Relaxed structures: amorphous La50Sc50 oxynitride with 10% N

A learned potential made each cell by melting and quenching, and DFT then relaxed it at 0 K.

A cell of the glass, with its volume free (La21N6O54Sc21), relaxed in r2SCAN+rVV10:
102
Lattice="11.4006 0 0 0 11.4006 0 0 0 11.4006" pbc="T T T"
O 3.927 6.869 0.046
O 3.422 3.274 0.08
O 1.049 5.091 0.132
O 1.107 1.592 0.164
La 8.082 3.333 0.197
La 4.283 9.551 0.345
O 1.86 9.663 0.275
O 9.442 0.455 0.419
La 6.711 7.038 0.482
La 10.331 5.689 0.785
La 10.501 9.529 0.797
Sc 4.265 4.841 1.173
Sc 1.491 3.488 1.345
La 1.889 7.068 1.282
Sc 1.893 0.169 1.429
La 4.915 1.536 1.432
O 6.586 11.321 1.626
O 5.973 8.704 2.085
O 3.679 10.862 2.186
O 8.215 5.346 2.289
O 5.319 6.198 2.307
O 11.041 3.961 2.404
O 2.461 1.877 2.512
O 8.23 2.476 2.545
N 2.518 4.947 2.479
O 0.429 10.773 2.535
O 5.285 3.566 2.58
O 9.039 9.631 2.648
O 11.239 7.407 2.659
La 9.932 0.796 3.006
Sc 7.124 10.133 3.106
Sc 6.547 4.963 3.332
La 8.938 7.394 3.51
Sc 9.353 3.935 3.609
Sc 5.091 7.702 3.637
O 3.21 8.361 4.008
O 8.034 0.19 4.219
O 5.18 1.23 4.244
La 3.486 3.194 4.18
Sc 7.051 1.933 4.274
La 0.846 5.476 4.305
La 3.858 10.676 4.453
O 9.914 5.607 4.646
O 7.513 3.883 4.742
O 6.487 6.575 4.65
La 0.217 9.308 4.655
O 6.032 9.338 4.692
O 9.97 2.492 4.852
O 10.821 11.285 5.308
O 1.584 3.657 5.5
N 9.218 8.378 5.515
O 3.678 5.733 5.626
O 0.578 7.258 5.937
O 3.078 1.236 6.076
O 5.057 3.563 6.123
Sc 7.221 8.085 6.19
La 0.278 1.917 6.336
O 2.161 9.939 6.258
O 7.117 1.558 6.371
Sc 5.609 5.58 6.424
La 2.895 7.67 6.52
La 8.695 11.123 6.481
Sc 10.004 6.649 6.597
Sc 5.126 1.652 6.687
La 8.535 3.481 6.935
O 7.666 6.034 6.939
O 5.266 7.647 7.041
O 10.578 4.602 7.18
La 2.958 4.077 7.489
Sc 2.894 11.285 7.544
O 9.84 1.487 7.731
O 4.923 11.034 7.665
N 7.615 9.405 7.792
O 4.907 5.134 8.43
Sc 5.722 9.174 8.491
N 4.268 2.206 8.648
O 2.306 6.268 8.551
N 9.738 7.016 8.636
O 1.286 2.996 8.802
O 1.586 0.19 8.96
O 7.489 4.018 8.993
Sc 7.836 6.057 8.991
O 3.619 8.76 9.139
La 0.082 5.15 9.223
Sc 9.012 8.839 9.246
Sc 4.164 6.761 9.44
La 1.191 9.044 9.507
Sc 5.235 0.599 9.595
Sc 5.629 3.599 9.643
O 6.241 7.344 9.623
O 10.54 10.113 9.613
La 10.79 1.279 9.921
Sc 2.579 1.959 10.094
O 5.969 10.212 10.284
O 10.156 3.553 10.614
N 6.574 1.655 10.707
O 3.762 0.438 10.992
O 8.437 5.85 10.963
O 0.109 7.599 11.13
O 8.382 9.089 11.196
O 5.926 4.664 11.331
Sc 7.575 11.147 11.355

A cell of the glass, with its volume free (La21N6O54Sc21), relaxed in r2SCAN+rVV10:
102
Lattice="11.4821 0 0 0 11.4821 0 0 0 11.4821" pbc="T T T"
O 8.444 8.152 0.061
La 1.6 8.241 0.195
O 0.954 3.636 0.282
La 3.702 11.279 0.293
Sc 9.026 10.146 0.389
O 10.294 0.278 0.503
O 7.069 10.774 0.593
O 6.825 2.963 0.833
N 0.229 6.346 0.764
Sc 6.147 4.847 1.08
Sc 2.779 3.012 1.265
La 9.537 6.819 1.497
O 9.808 2.627 1.723
O 5.361 6.663 1.656
O 3.853 1.433 1.968
Sc 11.475 3.632 1.997
O 4.566 4.022 2.014
O 2.423 10.106 2.099
O 7.793 5.32 2.221
O 2.501 7.403 2.492
O 9.152 10.19 2.467
Sc 8.083 3.169 2.566
O 2.08 4.633 2.654
Sc 0.829 6.271 2.691
O 1.038 2.11 2.765
Sc 3.835 5.801 2.762
La 10.491 0.651 2.93
Sc 7.184 10.734 2.868
O 7.235 1.324 2.953
O 6.739 8.691 3.001
Sc 5.315 2.297 3.054
O 11.131 7.905 3.132
O 10.924 4.974 3.433
Sc 6.743 6.745 3.422
Sc 1.235 9.097 3.418
La 4.433 8.895 3.47
O 5.162 11.13 3.743
O 6.687 3.627 4.038
La 2.7 0.614 4.071
O 9.336 2.535 4.261
N 4.944 6.421 4.444
O 0.245 10.538 4.375
O 3.823 2.708 4.471
O 8.265 6.911 4.773
La 1.568 3.767 4.926
O 2.451 8.761 4.926
La 9.48 9 4.854
Sc 7.751 1.52 5.031
N 7.863 10.981 5.083
La 9.169 4.708 5.255
O 1.204 1.608 5.641
O 5.257 8.966 5.721
La 5.139 4.285 5.769
Sc 5.703 10.909 5.796
O 5.974 1.733 6.075
Sc 3.566 7.329 6.211
O 3.603 11.251 6.216
O 11.156 4.277 6.418
N 2.754 5.382 6.355
O 11.075 8.236 6.578
La 1.159 10.014 6.645
La 6.766 7.519 6.855
O 8.695 1.622 6.983
N 7.48 4.569 7.023
O 8.491 9.123 7.079
La 11.109 1.963 7.306
La 0.656 6.227 7.415
Sc 8.462 11.091 7.467
Sc 7.032 2.65 7.638
O 2.214 8.211 7.664
La 4.008 1.147 7.938
O 10.746 11.052 7.85
O 6.418 11.249 7.896
N 4.734 7.156 7.973
O 5.042 3.251 8.351
O 1.813 1.411 8.517
La 9.707 8.52 9.012
La 3.792 5.306 9.113
O 7.616 7.35 9.075
Sc 3.657 8.624 9.056
O 10.462 6.269 9.151
O 1.453 4.747 9.264
La 8.24 5.17 9.301
O 7.469 2.743 9.577
O 11.044 2.362 9.66
O 8.57 10.748 9.689
Sc 1.66 2.781 10.033
Sc 6.568 11.036 9.985
O 5.186 9.597 10.134
O 2.353 9.997 10.137
O 5.128 0.979 10.21
La 0.356 11.362 10.175
Sc 5.611 2.897 10.461
O 3.37 7.294 10.5
O 6.048 5.193 10.595
Sc 11.393 5.111 10.652
O 3.607 3.403 10.846
O 11.008 9.261 10.937
La 9.188 2.157 11.038
La 6.196 7.72 10.963
O 9.528 4.62 11.239
O 2.014 1.211 11.357

A cell of the glass, with its volume free (La21N6O54Sc21), relaxed in r2SCAN+rVV10:
102
Lattice="11.4507 0 0 0 11.4507 0 0 0 11.4507" pbc="T T T"
Sc 10.857 7.777 0.178
O 7.685 0.398 0.364
La 7.744 7.57 0.584
La 5.607 10.563 0.569
La 3.411 2.293 0.695
O 9.442 9.2 0.769
Sc 0.441 4.993 0.879
O 10.851 0.296 0.978
La 3.164 7.223 0.982
N 10.048 6.007 1.079
Sc 5.739 4.958 1.24
La 8.897 3.489 1.474
O 11.135 3.203 1.629
La 1.409 10.594 1.615
O 0.858 8.332 1.686
O 3.667 9.335 1.682
O 7.436 5.549 2.223
O 3.867 0.604 2.345
O 5.167 3.329 2.259
O 1.581 5.589 2.439
O 4.675 6.205 2.495
O 2.275 2.852 2.709
La 8.73 10.752 2.691
O 8.31 1.832 2.948
N 6.311 10.465 2.963
Sc 9.192 6.11 3.249
O 8.391 8.086 3.174
Sc 4.22 10.224 3.379
La 6.021 1.575 3.549
Sc 0.475 3.606 3.54
Sc 0.969 7.264 3.486
O 9.934 4.258 3.828
La 3.547 4.596 3.842
Sc 2.639 1.303 3.992
La 6.209 7.315 4.076
N 1.834 10.849 4.107
O 10.703 6.989 4.368
O 10.152 10.168 4.614
O 2.336 7.741 4.742
N 0.543 1.983 4.776
O 4.824 8.998 4.892
O 4.56 0.221 5.075
La 8.993 2.501 5.099
Sc 9.339 8.386 5.089
O 7.786 0.323 5.178
O 8.127 6.199 5.183
Sc 0.11 0.025 5.293
N 1.449 4.792 5.322
O 3.389 2.647 5.377
Sc 6.296 10.406 5.412
O 6.575 2.852 5.502
O 4.953 5.763 5.479
O 7.577 8.959 5.94
La 2.902 9.886 6.207
Sc 1.512 2.978 6.311
La 10.878 5.591 6.497
La 6.817 4.843 6.646
La 2.987 6.589 6.596
O 10.013 1.18 6.676
O 10.116 7.863 6.974
La 4.72 1.761 7.069
O 0.824 10.98 7.145
Sc 8.444 0.024 7.163
O 6.356 11.233 7.428
O 9.014 4.089 7.573
O 1.699 8.498 7.603
O 0.204 3.558 7.783
O 4.873 8.689 7.843
Sc 11.242 9.315 7.874
O 2.559 2.292 8.148
O 3.497 11.242 8.08
O 1.073 6.111 8.185
La 7.833 8.279 8.218
O 9.374 10.094 8.282
Sc 10.183 2.311 8.414
O 5.798 3.38 8.487
O 8.467 1.147 8.844
O 3.95 5.939 8.826
O 6.904 6.132 8.766
Sc 5.194 10.44 8.823
Sc 1.823 0.578 8.956
La 2.079 4.365 9.275
Sc 1.645 7.707 9.447
O 11.304 1.009 9.502
Sc 4.977 7.687 9.596
Sc 5.489 4.918 9.761
La 9.003 5.129 9.758
O 0.125 8.976 9.905
La 6.928 1.979 10.202
O 9.168 7.37 10.15
N 6.445 9.175 10.191
O 5.082 0.614 10.338
O 3.293 8.382 10.381
O 9.83 3.036 10.554
La 9.52 10.885 10.556
O 1.136 6.424 11.003
O 1.933 0.7 11.098
O 7.165 4.266 11.103
O 1.41 3.494 11.212
O 4.297 4.157 11.158
O 5.505 6.576 11.314
Sc 0.091 1.913 11.383

A cell of the glass, with its volume free (La21N6O54Sc21), relaxed in r2SCAN+rVV10:
102
Lattice="11.457 0 0 0 11.457 0 0 0 11.457" pbc="T T T"
La 8.312 6.804 0.042
La 4.883 5.701 0.235
La 0.603 9.757 0.348
O 2.943 1.845 0.564
O 6.963 4.61 0.705
La 5.289 2.27 0.946
O 6.211 7.52 0.943
O 3.037 7.465 1.013
Sc 8.737 9.992 0.976
La 10.874 1.619 1.06
O 11.11 6.327 1.127
La 4.984 9.751 1.136
O 0.822 3.799 1.262
Sc 1.745 5.818 1.377
O 7.148 11.19 1.422
N 9.217 3.185 1.571
O 3.41 4.458 1.616
O 2.652 10.146 1.643
Sc 10.54 4.621 2.14
O 10.098 11.149 2.077
Sc 2.352 2.66 2.199
N 8.67 8.653 2.533
O 0.49 8.8 2.52
Sc 7.549 4.066 2.685
Sc 10.378 7.573 2.693
O 8.844 5.771 2.786
Sc 2.55 8.294 2.933
O 6.615 2.171 2.986
O 0.799 1.677 3.098
La 6.734 7.531 3.291
O 4.593 8.582 3.348
N 1.952 6.298 3.409
La 8.078 0.342 3.536
O 3.872 2.394 3.481
O 5.941 5.258 3.537
La 0.704 10.777 3.801
O 10.861 4.36 4.102
La 3.716 4.814 4.094
Sc 5.478 1.993 4.737
O 10.431 7.132 4.681
Sc 0.154 2.596 4.77
O 7.845 3.946 4.779
O 6.947 10.038 4.83
Sc 9.203 5.463 4.91
O 2.217 9.255 4.865
O 9.748 1.638 5.016
O 1.767 3.697 5.48
La 0.806 5.935 5.453
O 10.78 10.061 5.452
O 4.744 0.3 5.617
La 8.848 8.718 5.629
La 4.447 9.375 5.597
O 0.751 0.905 5.841
O 7.153 1.451 5.836
Sc 6.332 5.109 5.803
N 7.726 6.606 5.845
O 4.489 6.128 6.045
O 4.83 3.326 6.109
Sc 8.557 2.814 6.286
Sc 10.32 0.264 6.541
La 2.859 1.511 6.513
O 9.817 4.608 6.755
Sc 6.682 11.163 6.798
O 8.594 10.646 7.063
La 1.117 9.296 7.317
O 7.169 4.257 7.52
O 1.727 6.923 7.489
O 5.883 9.343 7.503
O 2.838 10.725 7.619
O 9.837 1.926 7.795
La 3.413 5.49 7.929
O 9.99 7.589 7.861
Sc 8.42 6.025 7.973
O 10.996 10.798 8.252
O 6.379 0.525 8.624
La 5.719 2.725 8.614
Sc 10.413 3.77 8.588
O 3.237 2.024 8.705
O 0.817 4.375 8.666
La 9.055 9.382 9.075
O 7.497 7.311 9.264
Sc 5.826 8.509 9.284
O 4.518 6.866 9.404
Sc 10.569 0.834 9.509
La 0.066 6.6 9.591
N 9.291 5.16 9.777
N 1.283 8.717 9.864
La 3.103 11.38 9.893
O 4.488 3.909 10.237
O 10.37 2.667 10.368
La 2.1 3.386 10.421
O 4.254 9.332 10.396
Sc 7.016 0.215 10.533
Sc 2.953 7.787 10.452
O 7.061 2.275 10.634
O 2.147 5.806 10.634
O 7.12 9.622 10.553
O 9.208 11.407 10.646
O 0.758 0.52 10.673
Sc 8.539 3.544 11.084
O 5.082 0.362 11.208
O 9.864 8.605 11.195

A cell of the glass, with its volume free (La21N6O54Sc21), relaxed in r2SCAN+rVV10:
102
Lattice="11.5258 0 0 0 11.5258 0 0 0 11.5258" pbc="T T T"
O 2.612 3.456 0.237
O 1.892 9.614 0.282
La 1.288 5.381 0.359
La 11.072 9.319 0.366
La 8.675 1.032 0.66
O 3.048 7.046 0.747
Sc 1.068 2.037 0.864
N 9.136 3.627 0.942
O 5.121 4.702 0.979
Sc 5.086 6.857 1.111
Sc 7.095 4.194 1.193
Sc 9.63 5.659 1.246
N 5.756 8.918 1.243
La 4.336 2.363 1.301
N 7.668 6.363 1.36
O 10.829 1.228 1.633
O 6.685 2.077 1.579
O 11.261 6.971 1.656
Sc 7.715 8.61 1.699
O 9.107 10.31 1.676
O 0.488 3.698 1.951
O 2.42 1.45 2.291
La 2.507 8.834 2.312
Sc 10.231 3.005 2.787
O 0.285 10.023 2.804
Sc 10.28 11.283 2.994
O 4.54 6.744 3.134
O 6.822 4.244 3.269
O 9.967 5.05 3.266
O 8.742 1.461 3.374
Sc 6.799 2.253 3.651
O 4.602 2.89 3.707
Sc 11.268 6.653 3.72
O 7.703 8.351 3.767
O 3.869 9.989 3.772
La 1.918 3.455 3.869
Sc 4.996 5.044 4.049
La 8.047 5.999 4.161
O 1.278 7.934 4.216
La 3.745 0.578 4.445
La 5.451 8.499 4.407
O 0.798 5.306 4.658
N 11.178 2.324 4.785
Sc 0.416 9.681 4.905
O 10.085 10.604 4.894
O 6.135 0.949 5.077
O 3.458 4.85 5.312
O 10.005 7.005 5.333
O 1.687 11.083 5.426
O 6.112 6.064 5.465
O 2.456 2.187 5.674
O 8.369 3.608 5.675
La 9.024 1.254 5.797
La 10.687 4.324 6.133
La 2.097 6.689 6.084
La 8.774 9.043 6.09
Sc 0.714 1.307 6.269
O 6.494 9.078 6.48
O 3.729 8.357 6.564
La 4.296 3.109 6.748
O 0.829 8.919 6.811
Sc 2.648 10.01 6.93
O 3.785 0.24 7.099
O 8.183 11.169 7.166
La 5.96 11.149 7.527
La 7.376 4.475 7.618
O 0.635 5.641 7.569
N 10.943 0.258 7.687
O 0.35 2.787 7.682
La 5.539 7.425 7.92
O 6.32 2.199 7.954
O 5.059 5.074 7.997
O 9.693 9.142 8.248
O 9.53 4.597 8.285
O 7.727 6.766 8.52
Sc 0.065 9.974 8.535
O 3.043 3.072 8.651
La 10.343 6.875 8.677
Sc 1.301 4.178 8.821
O 2.105 10.263 8.82
Sc 8.998 11.069 9.029
O 4.934 9.484 9.233
Sc 11.113 1.569 9.276
La 3.104 0.817 9.504
N 9.057 1.81 9.843
Sc 6.852 1.981 9.809
O 2.375 5.725 9.815
O 0.347 8.189 9.921
O 7.092 11.314 9.974
La 4.424 4.529 10.167
La 2.717 8.283 10.184
O 0.008 3.809 10.328
Sc 9.43 3.871 10.32
O 7.15 4.08 10.298
O 10.556 10.879 10.294
O 1.19 1.23 10.521
O 5.53 6.948 10.505
O 4.959 1.877 10.583
Sc 7.604 6.682 10.62
O 9.603 6.004 10.757
Sc 6.209 9.512 10.812
O 7.992 8.611 11.041

A cell of the glass, with its volume free (La21N6O54Sc21), relaxed in r2SCAN+rVV10:
102
Lattice="11.4934 0 0 0 11.4934 0 0 0 11.4934" pbc="T T T"
O 1.536 4.9 0.042
O 1.628 1.642 0.193
O 9.717 4.814 0.46
N 11.332 7.606 0.504
O 8.493 0.149 0.605
O 11.199 10.591 0.676
Sc 7.766 4.42 0.84
Sc 5.229 2.797 1.142
O 8.369 8.934 1.166
Sc 1.932 3.33 1.329
O 4.187 6.49 1.295
La 6.537 7.464 1.418
La 9.942 1.743 1.543
La 1.889 7.04 1.542
O 2.779 9.473 1.582
O 5.407 9.604 1.586
O 5.95 1.008 1.769
La 1.569 11.368 1.96
O 6.184 4.21 2.253
N 3.576 2.77 2.435
O 8.883 3.479 2.538
O 0.422 2.771 2.573
La 10.542 5.173 2.566
La 10.284 8.8 2.588
La 7.366 10.713 2.552
O 1.962 5.083 3.036
O 8.36 6.281 2.975
O 9.302 0.251 3.318
La 4.354 5.219 3.257
Sc 4.299 9.297 3.261
O 0.185 7.19 3.417
O 5.666 7.678 3.7
O 0.266 10.239 3.826
La 4.693 1.215 3.965
O 2.929 7.97 4.226
O 8.346 8.953 4.209
O 2.984 10.831 4.155
Sc 1.511 3.183 4.279
O 5.793 10.499 4.34
La 7.69 3.921 4.414
Sc 7.559 7.094 4.654
Sc 1.367 6.251 4.787
Sc 1.616 9.392 4.984
O 0.248 4.576 5.064
O 5.853 5.465 5.176
La 10.351 0.303 5.299
O 3.232 2.636 5.313
O 0.619 1.763 5.406
O 6.167 2.36 5.389
O 8.975 2.399 5.679
Sc 7.284 9.947 5.706
O 2.974 5.627 5.938
O 8.535 5.723 5.915
La 4.632 7.39 6.072
O 0.975 7.546 6.27
O 6.779 8.251 6.477
La 2.491 0.84 6.711
La 4.642 3.938 6.716
O 9.193 10.133 6.66
O 1.186 10.217 6.829
Sc 7.487 1.863 6.951
La 10.903 3.355 7.063
O 6.872 11.347 7.121
La 10.588 8.406 7.519
O 3.874 10.513 7.658
Sc 7.984 5.45 7.827
Sc 1.989 6.245 7.786
O 6.928 3.6 7.898
N 9.554 1.378 8.132
O 3.462 7.66 8.068
O 1.135 1.906 8.208
N 4.334 2 8.273
O 6.098 6.187 8.358
Sc 2.433 9.305 8.351
Sc 8.689 11.093 8.406
Sc 5.235 0.183 8.549
O 0.722 4.833 8.461
O 3.443 4.956 8.58
O 8.938 7.115 8.679
O 9.423 4.329 8.775
La 6.886 8.24 8.976
O 0.855 7.746 9.055
O 7.011 1.283 9.188
Sc 5.819 2.961 9.529
N 10.392 9.992 9.45
Sc 8.803 2.629 9.665
La 2.348 3.278 9.662
La 0.127 0.604 9.842
O 7.588 10.289 10.003
La 10.873 5.777 10.262
O 2.26 9.916 10.276
La 4.578 6.037 10.36
O 5.157 8.311 10.598
O 4.976 11.416 10.579
Sc 0.425 9.024 10.688
O 10.335 2.157 10.785
O 4.415 3.59 10.917
Sc 6.805 0.619 11.171
Sc 9.194 10.016 11.213
N 7.146 2.777 11.252
O 6.804 5.883 11.273
Sc 4.156 9.803 11.424
